Relaxed structures from a DFT study of B in place of Al at the 180° domain wall on (10-10) in wurtzite AlN

They can include metastable forms and reference structures, such as a clean host or a free molecule. Learned potentials proposed many of the starting structures, and made any amorphous part.

The defect with the wall at one place (Al107BN108), relaxed in r2SCAN+rVV10:
216
Lattice="9.9454 0 0 0 9.3111 0 -0.0006 1.5534 24.2525" pbc="T T T"
N 2.713 2.242 0.932
Al 4.634 2.242 0.938
N 7.686 2.242 0.929
Al 9.607 2.243 0.934
N 2.713 5.346 0.928
Al 4.633 5.345 0.934
N 7.688 5.346 0.921
Al 9.609 5.346 0.922
N 2.713 8.449 0.932
Al 4.634 8.449 0.938
N 7.686 8.449 0.928
Al 9.607 8.448 0.933
N 0.243 0.69 1.806
Al 2.132 0.69 1.797
N 5.216 0.69 1.809
Al 7.105 0.69 1.795
N 0.243 3.796 1.803
Al 2.131 3.795 1.795
N 5.217 3.795 1.807
Al 7.106 3.795 1.792
N 0.243 6.895 1.803
Al 2.132 6.897 1.795
N 5.217 6.896 1.807
Al 7.106 6.896 1.792
N 2.722 0.69 3.599
Al 4.62 0.69 3.606
N 7.695 0.69 3.597
Al 9.592 0.69 3.605
N 2.722 3.795 3.597
Al 4.62 3.795 3.605
N 7.695 3.795 3.595
Al 9.592 3.795 3.603
N 2.722 6.897 3.597
Al 4.62 6.897 3.605
N 7.695 6.897 3.595
Al 9.592 6.896 3.603
N 0.236 2.243 4.497
Al 2.133 2.242 4.489
N 5.209 2.242 4.497
Al 7.106 2.243 4.488
N 0.236 5.346 4.499
Al 2.133 5.346 4.49
N 5.208 5.346 4.498
Al 7.106 5.346 4.489
N 0.236 8.448 4.498
Al 2.133 8.449 4.49
N 5.209 8.449 4.498
Al 7.106 8.449 4.489
N 2.729 2.242 6.287
Al 4.618 2.242 6.299
N 7.702 2.242 6.286
Al 9.591 2.242 6.3
N 2.729 5.347 6.289
Al 4.618 5.346 6.3
N 7.702 5.346 6.287
Al 9.591 5.346 6.302
N 2.728 8.449 6.289
Al 4.618 8.449 6.3
N 7.702 8.449 6.287
Al 9.591 8.449 6.301
N 0.225 0.691 7.168
Al 2.147 0.69 7.159
N 5.2 0.69 7.165
Al 7.121 0.69 7.157
N 0.225 3.794 7.169
Al 2.147 3.794 7.159
N 5.2 3.794 7.165
Al 7.121 3.794 7.158
N 0.224 6.898 7.173
Al 2.145 6.898 7.162
N 5.2 6.898 7.167
Al 7.122 6.898 7.16
N 2.247 0.691 9.039
Al 5.299 0.691 9.044
N 7.22 0.691 9.038
N 2.247 3.794 9.039
Al 5.299 3.794 9.045
N 7.22 3.794 9.038
N 2.246 6.898 9.043
Al 5.3 6.898 9.047
N 7.222 6.898 9.043
Al 0.327 0.692 9.05
Al 0.327 3.793 9.05
Al 0.326 6.898 9.057
Al 2.828 2.243 9.906
N 4.716 2.242 9.915
Al 7.801 2.242 9.907
N 9.69 2.242 9.927
Al 2.827 5.345 9.907
N 4.717 5.345 9.917
Al 7.801 5.344 9.909
N 9.69 5.341 9.929
Al 2.827 8.451 9.907
N 4.717 8.451 9.917
Al 7.801 8.452 9.909
N 9.69 8.455 9.929
Al 0.343 2.243 11.726
N 2.238 2.243 11.706
Al 5.314 2.243 11.71
N 7.209 2.243 11.705
Al 0.34 5.337 11.73
N 2.236 5.343 11.707
Al 5.315 5.344 11.713
N 7.213 5.342 11.711
Al 0.339 8.46 11.73
N 2.236 8.454 11.707
Al 5.315 8.453 11.713
N 7.213 8.455 11.711
Al 2.823 3.793 12.605
N 4.724 3.793 12.606
Al 7.796 3.788 12.611
N 9.696 3.779 12.642
Al 2.823 6.898 12.597
N 4.723 6.898 12.598
Al 7.798 6.898 12.601
N 9.695 6.898 12.605
Al 2.823 10.004 12.605
N 4.724 10.004 12.606
Al 7.796 10.009 12.611
N 9.697 10.018 12.643
N 2.23 3.798 14.395
Al 5.307 3.782 14.402
N 7.217 3.776 14.407
Al 0.339 6.898 14.396
N 2.238 6.898 14.39
Al 5.311 6.899 14.391
N 7.207 6.898 14.393
N 2.231 9.999 14.395
Al 5.306 10.015 14.402
N 7.217 10.021 14.407
Al 0.341 3.78 14.451
Al 0.341 10.017 14.452
Al 2.763 2.243 15.305
N 4.673 2.243 15.299
Al 7.834 2.243 15.332
Al 2.828 5.347 15.283
N 4.727 5.345 15.284
Al 7.794 5.344 15.285
N 9.687 5.35 15.283
Al 2.828 8.45 15.283
N 9.687 8.447 15.283
N 4.727 8.452 15.284
Al 7.794 8.453 15.286
N 9.761 2.243 15.491
B 0.37 2.243 17.067
N 2.026 2.243 17.072
Al 5.291 2.243 17.073
N 7.167 2.243 17.073
Al 0.337 5.307 17.058
N 2.227 5.348 17.068
Al 5.307 5.334 17.078
N 7.219 5.33 17.082
N 2.228 8.449 17.068
Al 0.337 8.49 17.058
Al 5.306 8.463 17.078
N 7.218 8.467 17.082
N 9.76 3.623 17.861
Al 7.834 3.755 17.94
N 9.696 6.899 17.949
Al 7.834 10.042 17.94
N 9.76 10.174 17.86
Al 2.76 3.778 17.953
N 4.672 3.783 17.956
Al 2.822 6.898 17.959
N 4.724 6.899 17.96
Al 7.796 6.899 17.962
Al 2.76 10.02 17.953
N 4.672 10.015 17.956
Al 0.338 3.754 19.711
Al 5.303 3.791 19.739
N 7.214 3.79 19.729
Al 0.339 6.899 19.738
Al 0.338 10.044 19.711
Al 5.303 10.007 19.739
N 7.214 10.007 19.729
N 2.229 3.789 19.755
N 2.237 6.899 19.751
Al 5.308 6.899 19.754
N 7.205 6.899 19.752
N 2.229 10.009 19.755
Al 2.83 2.243 20.644
N 4.726 2.243 20.647
Al 7.795 2.243 20.637
N 9.687 2.243 20.648
Al 2.825 5.343 20.636
N 4.722 5.342 20.642
Al 7.798 5.341 20.627
N 9.696 5.327 20.605
Al 2.825 8.455 20.636
N 4.722 8.455 20.642
Al 7.798 8.457 20.627
N 9.696 8.471 20.605
Al 0.34 2.243 22.441
N 2.229 2.243 22.437
Al 5.312 2.243 22.447
N 7.2 2.243 22.433
Al 0.337 5.34 22.421
N 2.226 5.346 22.43
Al 5.313 5.345 22.442
N 7.203 5.344 22.425
Al 0.337 8.458 22.421
N 2.226 8.452 22.43
Al 5.313 8.452 22.441
N 7.203 8.454 22.425
Al 2.81 3.796 23.305
N 4.731 3.796 23.312
Al 7.784 3.795 23.301
N 9.704 3.796 23.305
Al 2.808 6.899 23.299
N 4.731 6.899 23.306
Al 7.783 6.899 23.292
N 9.703 6.899 23.286
Al 2.81 10.001 23.305
N 4.731 10.002 23.311
Al 7.784 10.003 23.301
N 9.704 10.001 23.305

The defect with the wall at one place (Al107BN108), relaxed in r2SCAN+rVV10:
216
Lattice="9.9454 0 0 0 9.3111 0 -0.0006 1.5534 24.2525" pbc="T T T"
N 2.72 5.345 0.946
N 7.693 5.345 0.947
N 2.72 8.448 0.947
N 7.693 8.448 0.947
N 2.719 2.241 0.951
Al 4.641 2.241 0.956
N 7.694 2.241 0.951
Al 9.614 2.241 0.966
Al 4.641 5.345 0.953
Al 9.613 5.346 0.958
Al 4.641 8.449 0.953
Al 9.613 8.447 0.959
N 0.25 0.685 1.837
Al 2.139 0.687 1.817
N 5.223 0.689 1.825
Al 7.114 0.688 1.816
N 0.25 3.798 1.837
Al 2.139 3.795 1.817
N 5.223 3.794 1.825
Al 7.113 3.795 1.815
N 0.25 6.897 1.835
Al 2.139 6.897 1.815
N 5.224 6.897 1.823
Al 7.113 6.897 1.814
N 2.727 0.685 3.619
Al 4.625 0.687 3.621
N 7.704 0.686 3.616
Al 9.601 0.68 3.638
N 2.727 3.798 3.619
Al 4.625 3.796 3.621
N 7.704 3.797 3.615
Al 9.601 3.803 3.638
N 2.731 6.897 3.613
Al 4.626 6.897 3.619
N 7.702 6.897 3.615
Al 9.597 6.897 3.634
N 0.244 2.241 4.513
Al 2.142 2.241 4.509
N 5.217 2.241 4.506
Al 7.117 2.241 4.505
N 5.216 5.347 4.514
Al 7.117 5.347 4.513
Al 2.144 5.352 4.519
Al 2.144 8.442 4.519
N 5.216 8.447 4.514
Al 7.117 8.447 4.513
N 0.244 5.361 4.551
N 0.243 8.433 4.551
N 2.733 2.241 6.301
Al 4.629 2.241 6.299
N 7.702 2.241 6.298
Al 9.601 2.241 6.304
N 7.71 5.342 6.303
N 2.724 5.364 6.315
Al 4.634 5.357 6.311
N 2.723 8.43 6.315
Al 4.633 8.436 6.311
N 7.71 8.452 6.304
Al 9.599 5.359 6.36
Al 9.599 8.434 6.36
N 0.253 0.692 7.191
Al 2.146 0.687 7.194
N 5.213 0.688 7.192
Al 7.112 0.69 7.191
N 0.253 3.79 7.191
Al 2.146 3.796 7.194
N 5.213 3.795 7.192
Al 7.112 3.793 7.191
Al 2.106 6.897 7.24
N 5.267 6.897 7.207
Al 7.177 6.897 7.213
N 0.179 6.897 7.399
Al 9.602 0.65 8.967
N 2.721 0.673 8.991
Al 4.633 0.677 8.986
N 7.712 0.691 8.976
N 2.721 3.81 8.991
Al 4.634 3.806 8.986
N 7.712 3.791 8.976
Al 9.603 3.833 8.967
N 2.773 6.897 8.981
Al 4.649 6.897 8.981
N 7.913 6.897 8.98
B 9.569 6.896 8.975
Al 2.106 5.385 9.848
N 0.179 5.517 9.769
N 0.179 8.277 9.769
Al 2.105 8.409 9.848
N 0.244 2.241 9.857
Al 2.143 2.241 9.87
N 5.216 2.241 9.868
Al 7.118 2.241 9.867
N 5.268 5.357 9.864
Al 7.18 5.362 9.861
N 5.268 8.436 9.864
Al 7.18 8.431 9.861
Al 9.6 2.241 11.646
Al 4.636 5.349 11.648
N 2.725 5.35 11.638
Al 9.601 5.387 11.619
N 2.725 8.444 11.637
Al 4.636 8.445 11.648
Al 9.601 8.408 11.619
N 2.734 2.242 11.66
Al 4.632 2.241 11.662
N 7.703 2.241 11.659
N 7.711 5.352 11.663
N 7.711 8.442 11.663
N 0.244 3.813 12.513
Al 2.142 3.799 12.535
Al 7.115 3.797 12.544
Al 2.145 6.897 12.546
N 0.244 9.981 12.513
Al 2.141 9.995 12.535
Al 7.115 9.997 12.544
N 5.217 3.798 12.551
N 0.253 6.897 12.556
N 5.214 6.897 12.556
Al 7.11 6.897 12.553
N 5.217 9.996 12.551
N 2.736 3.797 14.333
Al 4.627 3.796 14.35
N 7.713 3.795 14.338
Al 9.602 3.801 14.329
N 2.74 6.897 14.341
N 7.711 6.897 14.345
Al 9.6 6.897 14.35
N 2.736 9.998 14.333
Al 4.626 9.999 14.35
N 7.713 10 14.338
Al 9.602 9.994 14.329
Al 4.627 6.897 14.355
N 0.236 2.242 15.194
Al 2.156 2.242 15.2
N 5.208 2.242 15.214
Al 7.131 2.242 15.207
N 0.236 5.344 15.213
Al 2.155 5.346 15.209
N 5.208 5.345 15.22
Al 7.129 5.344 15.213
Al 2.155 8.449 15.209
N 0.236 8.45 15.213
N 5.208 8.45 15.22
Al 7.129 8.45 15.213
Al 0.33 2.242 17.083
N 2.252 2.242 17.082
Al 5.307 2.242 17.095
N 7.228 2.242 17.089
Al 0.333 5.345 17.094
N 2.254 5.346 17.089
Al 5.306 5.346 17.099
N 7.227 5.346 17.093
N 2.254 8.45 17.089
N 7.227 8.45 17.093
Al 0.333 8.45 17.094
Al 5.306 8.45 17.099
Al 2.834 3.793 17.953
N 4.723 3.793 17.968
Al 7.808 3.793 17.956
N 9.697 3.792 17.964
Al 2.834 6.898 17.956
N 4.723 6.898 17.97
Al 7.808 6.898 17.957
N 9.697 6.898 17.967
Al 2.834 10.003 17.953
N 4.723 10.003 17.968
Al 7.808 10.002 17.956
N 9.697 10.004 17.964
Al 0.347 3.793 19.764
N 2.245 3.794 19.756
Al 5.32 3.794 19.766
N 7.218 3.794 19.758
Al 0.348 6.898 19.766
N 2.245 6.898 19.758
Al 5.32 6.898 19.767
N 7.218 6.898 19.759
Al 0.347 10.003 19.764
N 2.245 10.003 19.756
Al 5.32 10.003 19.766
N 7.218 10.003 19.758
Al 2.834 2.243 20.65
Al 2.833 5.346 20.649
Al 2.834 8.451 20.649
Al 7.807 8.45 20.65
N 4.731 2.243 20.659
Al 7.807 2.243 20.651
N 9.704 2.243 20.66
N 4.731 5.346 20.659
Al 7.807 5.346 20.651
N 9.704 5.345 20.659
N 4.731 8.45 20.658
N 9.704 8.451 20.657
N 2.237 2.243 22.448
N 7.211 2.244 22.45
N 2.237 5.346 22.448
N 7.211 5.346 22.45
N 2.237 8.45 22.447
N 7.211 8.45 22.448
Al 0.349 2.243 22.462
Al 5.322 2.243 22.461
Al 0.349 5.346 22.462
Al 5.322 5.346 22.461
Al 0.349 8.45 22.46
Al 5.322 8.45 22.46
Al 2.818 3.795 23.321
N 4.739 3.795 23.328
Al 7.795 3.795 23.323
N 9.716 3.795 23.334
Al 2.819 6.898 23.318
N 4.74 6.898 23.325
Al 7.793 6.899 23.32
N 9.714 6.899 23.329
Al 2.819 10.002 23.319
N 4.74 10.002 23.326
Al 7.793 10.002 23.32
N 9.714 10.002 23.329

The defect with the wall at one place (Al107BN108), relaxed in r2SCAN+rVV10:
216
Lattice="9.9454 0 0 0 9.3111 0 -0.0006 1.5534 24.2525" pbc="T T T"
N 2.709 2.243 0.94
Al 4.631 2.243 0.947
N 7.683 2.243 0.94
Al 9.604 2.243 0.949
N 2.709 5.345 0.94
Al 4.631 5.346 0.947
N 7.683 5.345 0.939
Al 9.604 5.345 0.948
N 2.71 8.45 0.939
Al 4.631 8.45 0.946
N 7.683 8.45 0.938
Al 9.604 8.45 0.946
N 0.239 0.69 1.82
Al 2.128 0.69 1.806
N 5.213 0.69 1.818
Al 7.101 0.691 1.805
N 0.239 3.794 1.825
Al 2.128 3.794 1.808
N 5.213 3.794 1.82
Al 7.102 3.794 1.808
N 0.239 6.898 1.82
Al 2.128 6.898 1.806
N 5.213 6.898 1.817
Al 7.101 6.898 1.804
N 2.718 0.69 3.608
Al 4.615 0.69 3.615
N 7.691 0.69 3.606
Al 9.588 0.69 3.619
N 2.717 3.794 3.611
Al 4.615 3.794 3.618
N 7.692 3.794 3.611
Al 9.589 3.794 3.626
N 2.718 6.899 3.607
Al 4.615 6.898 3.615
N 7.691 6.898 3.606
Al 9.588 6.899 3.619
N 0.231 2.238 4.518
Al 2.128 2.24 4.501
N 5.204 2.241 4.508
Al 7.102 2.241 4.5
Al 2.128 5.348 4.501
N 5.204 5.348 4.508
Al 7.102 5.348 4.5
N 0.231 5.351 4.518
N 0.232 8.45 4.515
Al 2.13 8.45 4.502
N 5.202 8.45 4.508
Al 7.1 8.45 4.497
N 2.723 2.237 6.299
Al 4.614 2.239 6.31
N 7.699 2.24 6.298
Al 9.587 2.235 6.324
N 7.699 5.349 6.298
N 2.723 5.352 6.299
Al 4.613 5.35 6.31
Al 9.587 5.354 6.324
N 2.722 8.45 6.301
Al 4.613 8.45 6.311
N 7.697 8.45 6.29
Al 9.584 8.45 6.316
N 0.209 0.678 7.21
Al 2.133 0.688 7.175
N 5.201 0.689 7.176
Al 7.121 0.685 7.169
N 0.225 3.795 7.172
Al 2.145 3.795 7.162
N 5.195 3.795 7.167
Al 7.115 3.795 7.161
N 0.21 6.911 7.21
Al 2.133 6.901 7.175
N 5.201 6.9 7.176
Al 7.121 6.903 7.169
N 2.243 0.695 9.048
N 7.232 0.671 9.049
Al 0.329 3.795 9.049
N 2.251 3.795 9.039
Al 5.299 3.795 9.045
N 7.216 3.795 9.04
N 2.243 6.895 9.048
N 7.232 6.918 9.049
Al 0.334 0.674 9.107
Al 5.296 0.678 9.055
Al 0.334 6.915 9.107
Al 5.296 6.911 9.055
Al 2.834 2.244 9.901
N 4.722 2.24 9.911
Al 7.8 2.24 9.899
N 9.683 2.246 9.909
Al 2.834 5.345 9.901
N 4.722 5.349 9.911
Al 7.8 5.35 9.899
N 9.683 5.343 9.909
Al 2.771 8.45 9.925
N 4.67 8.45 9.926
Al 7.839 8.45 9.947
N 9.757 8.45 10.12
Al 0.343 2.204 11.687
N 2.231 2.245 11.693
Al 5.313 2.23 11.706
N 7.222 2.226 11.704
N 2.231 5.345 11.693
Al 0.343 5.386 11.687
Al 5.313 5.359 11.706
N 7.222 5.364 11.704
B 0.376 8.45 11.701
N 2.028 8.45 11.698
Al 5.296 8.45 11.702
N 7.17 8.45 11.695
N 9.764 7.071 12.486
N 9.764 9.83 12.486
Al 2.823 3.795 12.583
N 4.727 3.795 12.583
Al 7.797 3.795 12.583
N 9.698 3.795 12.572
Al 2.761 6.915 12.577
N 4.675 6.911 12.58
Al 7.835 6.938 12.562
Al 2.761 9.985 12.577
N 4.675 9.99 12.58
Al 7.835 9.963 12.562
Al 0.343 6.94 14.335
Al 0.343 9.961 14.335
Al 0.343 3.795 14.361
N 2.239 3.795 14.375
Al 5.312 3.795 14.376
N 7.209 3.795 14.374
N 2.232 6.904 14.38
Al 5.307 6.902 14.362
N 7.217 6.903 14.353
N 2.232 9.997 14.38
Al 5.307 9.999 14.362
N 7.217 9.998 14.353
N 9.698 2.224 15.229
N 9.698 5.366 15.229
Al 2.824 2.239 15.265
N 4.725 2.239 15.266
Al 7.797 2.237 15.255
Al 2.824 5.351 15.265
N 4.725 5.351 15.266
Al 7.798 5.353 15.255
Al 2.829 8.45 15.273
N 4.728 8.45 15.27
Al 7.794 8.45 15.266
N 9.689 8.45 15.273
Al 0.337 2.236 17.039
Al 0.337 5.355 17.039
N 2.235 2.242 17.057
Al 5.312 2.241 17.058
N 7.212 2.24 17.052
N 2.235 5.348 17.057
Al 5.312 5.349 17.058
N 7.212 5.35 17.052
Al 0.339 8.451 17.059
N 2.238 8.451 17.064
Al 5.311 8.451 17.064
N 7.208 8.451 17.059
Al 7.798 3.795 17.947
N 9.697 3.795 17.935
Al 2.823 3.795 17.952
N 4.723 3.795 17.954
Al 2.824 6.898 17.958
N 4.723 6.898 17.959
Al 7.798 6.899 17.955
N 9.696 6.898 17.954
Al 2.824 10.004 17.958
N 4.723 10.003 17.959
Al 7.798 10.002 17.955
N 9.696 10.004 17.954
Al 0.335 3.795 19.74
N 2.235 3.795 19.747
N 7.21 3.795 19.744
N 7.209 6.899 19.75
N 7.209 10.003 19.75
Al 5.309 3.795 19.75
Al 0.336 6.898 19.75
N 2.235 6.899 19.752
Al 5.309 6.899 19.754
Al 0.336 10.004 19.75
N 2.236 10.003 19.752
Al 5.309 10.003 19.754
Al 2.825 2.245 20.643
N 4.722 2.245 20.65
Al 7.799 2.244 20.641
N 9.695 2.246 20.645
Al 2.825 5.346 20.643
Al 7.799 5.346 20.641
N 9.695 5.345 20.645
Al 2.826 8.451 20.644
Al 7.799 8.451 20.643
N 9.695 8.451 20.648
N 4.722 5.346 20.65
N 4.722 8.451 20.651
Al 0.338 2.245 22.449
N 2.227 2.244 22.439
N 7.201 2.244 22.438
Al 0.338 5.346 22.449
N 2.227 5.347 22.439
N 7.201 5.347 22.438
N 2.227 8.451 22.44
N 7.201 8.451 22.44
Al 5.311 2.244 22.451
Al 5.311 5.347 22.451
Al 0.338 8.451 22.451
Al 5.311 8.451 22.452
Al 2.809 3.796 23.312
N 4.73 3.796 23.319
Al 7.783 3.796 23.311
N 9.703 3.796 23.319
Al 2.809 6.899 23.312
N 4.73 6.899 23.319
Al 7.783 6.898 23.311
N 9.703 6.898 23.319
Al 2.809 10.003 23.311
N 4.73 10.003 23.318
Al 7.783 10.003 23.31
N 9.703 10.004 23.317

The defect with the wall at one place (Al107BN108), relaxed in r2SCAN+rVV10:
216
Lattice="9.9454 0 0 0 9.3111 0 -0.0006 1.5534 24.2525" pbc="T T T"
N 2.709 2.243 0.941
Al 4.63 2.242 0.947
N 7.682 2.242 0.939
Al 9.603 2.243 0.95
N 2.709 5.345 0.941
Al 4.63 5.345 0.947
N 7.682 5.345 0.939
Al 9.603 5.345 0.949
N 2.709 8.449 0.94
Al 4.63 8.449 0.946
N 7.682 8.449 0.938
Al 9.603 8.45 0.947
N 0.238 0.69 1.822
Al 2.128 0.69 1.808
N 5.212 0.69 1.818
Al 7.101 0.69 1.806
N 0.238 3.794 1.827
Al 2.127 3.794 1.81
N 5.212 3.794 1.82
Al 7.102 3.794 1.808
N 0.238 6.898 1.822
Al 2.128 6.898 1.808
N 5.212 6.897 1.818
Al 7.101 6.897 1.805
N 2.715 0.69 3.609
Al 4.612 0.69 3.614
N 7.689 0.69 3.607
Al 9.585 0.689 3.62
N 2.714 3.794 3.614
Al 4.612 3.794 3.616
N 7.69 3.794 3.61
Al 9.586 3.794 3.628
N 2.715 6.898 3.609
Al 4.612 6.898 3.614
N 7.689 6.898 3.606
Al 9.585 6.899 3.62
N 0.228 2.236 4.521
Al 2.127 2.239 4.509
N 5.202 2.241 4.507
Al 7.103 2.241 4.504
Al 2.127 5.349 4.509
N 5.202 5.346 4.507
Al 7.103 5.347 4.504
N 0.228 5.351 4.521
N 0.228 8.449 4.519
Al 2.128 8.449 4.508
N 5.201 8.449 4.506
Al 7.101 8.449 4.503
N 2.711 2.236 6.307
Al 4.612 2.24 6.302
N 7.689 2.239 6.3
Al 9.588 2.231 6.323
Al 4.612 5.348 6.302
N 7.689 5.349 6.3
N 2.711 5.352 6.307
Al 9.588 5.357 6.323
N 2.713 8.45 6.304
Al 4.612 8.45 6.302
N 7.684 8.45 6.298
Al 9.582 8.45 6.319
N 0.223 0.673 7.242
Al 2.119 0.683 7.206
N 5.197 0.69 7.198
Al 7.096 0.689 7.192
N 0.229 3.794 7.199
Al 2.123 3.794 7.191
N 5.2 3.794 7.192
Al 7.097 3.794 7.186
N 0.223 6.916 7.242
Al 2.119 6.905 7.206
N 5.197 6.898 7.198
Al 7.096 6.899 7.192
N 2.705 0.675 9.006
Al 4.597 0.687 8.996
N 7.695 0.685 8.984
N 2.727 3.794 8.982
Al 4.616 3.794 8.993
N 7.693 3.794 8.979
Al 9.581 3.794 8.995
N 2.706 6.914 9.006
Al 4.598 6.902 8.996
N 7.695 6.904 8.984
Al 9.58 0.67 9.063
Al 9.58 6.919 9.063
Al 2.138 2.245 9.849
Al 7.115 2.239 9.844
Al 2.138 5.343 9.849
Al 7.115 5.349 9.843
N 5.179 8.45 9.849
Al 7.101 8.45 9.845
N 0.221 2.247 9.853
N 5.196 2.239 9.853
N 0.221 5.342 9.853
N 5.196 5.349 9.853
Al 2.085 8.45 9.903
N 0.181 8.45 10.068
Al 0.327 2.2 11.717
N 2.24 2.244 11.724
Al 5.299 2.23 11.729
N 7.238 2.224 11.722
N 2.24 5.346 11.724
Al 0.327 5.388 11.717
Al 5.299 5.36 11.729
N 7.238 5.366 11.722
B 0.413 8.45 11.728
Al 5.292 8.45 11.724
N 7.176 8.45 11.707
N 2.058 8.45 11.78
Al 7.851 6.947 12.538
N 9.769 7.079 12.479
N 9.769 9.821 12.479
Al 7.852 9.954 12.539
Al 2.83 3.795 12.578
N 4.724 3.795 12.585
Al 7.804 3.795 12.572
N 9.694 3.795 12.575
Al 2.781 6.906 12.587
N 4.675 6.911 12.58
Al 2.781 9.995 12.587
N 4.675 9.99 12.58
Al 0.351 6.941 14.337
N 7.229 6.905 14.342
Al 0.351 9.96 14.337
N 7.229 9.997 14.342
Al 0.351 3.795 14.365
N 2.246 3.795 14.377
Al 5.32 3.795 14.379
N 7.214 3.795 14.37
N 2.239 6.902 14.388
Al 5.322 6.903 14.364
N 2.239 9.999 14.388
Al 5.322 9.998 14.364
Al 7.803 2.236 15.248
N 9.704 2.223 15.226
Al 7.803 5.354 15.248
N 9.704 5.367 15.226
Al 2.83 2.241 15.268
N 4.732 2.238 15.264
Al 2.83 5.349 15.267
N 4.732 5.352 15.264
Al 2.836 8.451 15.274
N 4.736 8.45 15.267
Al 7.801 8.451 15.259
N 9.696 8.451 15.271
Al 0.342 2.235 17.038
N 7.218 2.24 17.048
Al 0.342 5.355 17.038
N 7.218 5.35 17.048
N 2.24 2.243 17.059
Al 5.319 2.241 17.058
N 2.241 5.348 17.059
Al 5.319 5.349 17.057
Al 0.345 8.451 17.059
N 2.244 8.451 17.066
Al 5.318 8.451 17.062
N 7.215 8.451 17.055
Al 7.803 3.795 17.943
N 9.702 3.795 17.934
Al 2.828 3.795 17.954
N 4.729 3.795 17.953
Al 2.829 6.898 17.958
N 4.728 6.898 17.958
Al 7.803 6.899 17.952
N 9.701 6.898 17.953
Al 2.829 10.004 17.958
N 4.728 10.003 17.958
Al 7.803 10.002 17.952
N 9.701 10.004 17.953
Al 0.339 3.795 19.739
N 2.239 3.795 19.748
Al 5.313 3.795 19.75
N 7.214 3.795 19.741
Al 0.34 6.898 19.75
N 7.213 6.899 19.747
Al 0.34 10.004 19.75
N 7.213 10.003 19.747
N 2.239 6.898 19.752
Al 5.313 6.899 19.753
N 2.239 10.003 19.752
Al 5.313 10.003 19.753
Al 2.829 2.244 20.643
N 4.726 2.244 20.649
Al 7.802 2.244 20.64
N 9.698 2.246 20.645
Al 2.829 5.346 20.643
N 4.726 5.346 20.649
Al 7.802 5.346 20.64
N 9.698 5.345 20.645
Al 2.829 8.45 20.645
Al 7.802 8.45 20.642
N 9.698 8.45 20.648
N 4.725 8.451 20.651
Al 0.34 2.245 22.449
N 2.229 2.244 22.439
N 7.203 2.244 22.437
Al 0.34 5.346 22.449
N 2.229 5.346 22.439
N 7.203 5.346 22.437
N 2.229 8.45 22.441
N 7.203 8.45 22.438
Al 5.313 2.244 22.451
Al 5.313 5.346 22.451
Al 0.34 8.45 22.451
Al 5.313 8.45 22.452
Al 2.81 3.795 23.313
N 4.731 3.795 23.319
Al 7.784 3.795 23.311
N 9.705 3.795 23.32
Al 2.81 6.898 23.312
N 4.731 6.898 23.319
Al 7.784 6.898 23.311
N 9.705 6.898 23.319
Al 2.81 10.003 23.311
N 4.731 10.003 23.318
Al 7.784 10.003 23.31
N 9.705 10.003 23.318
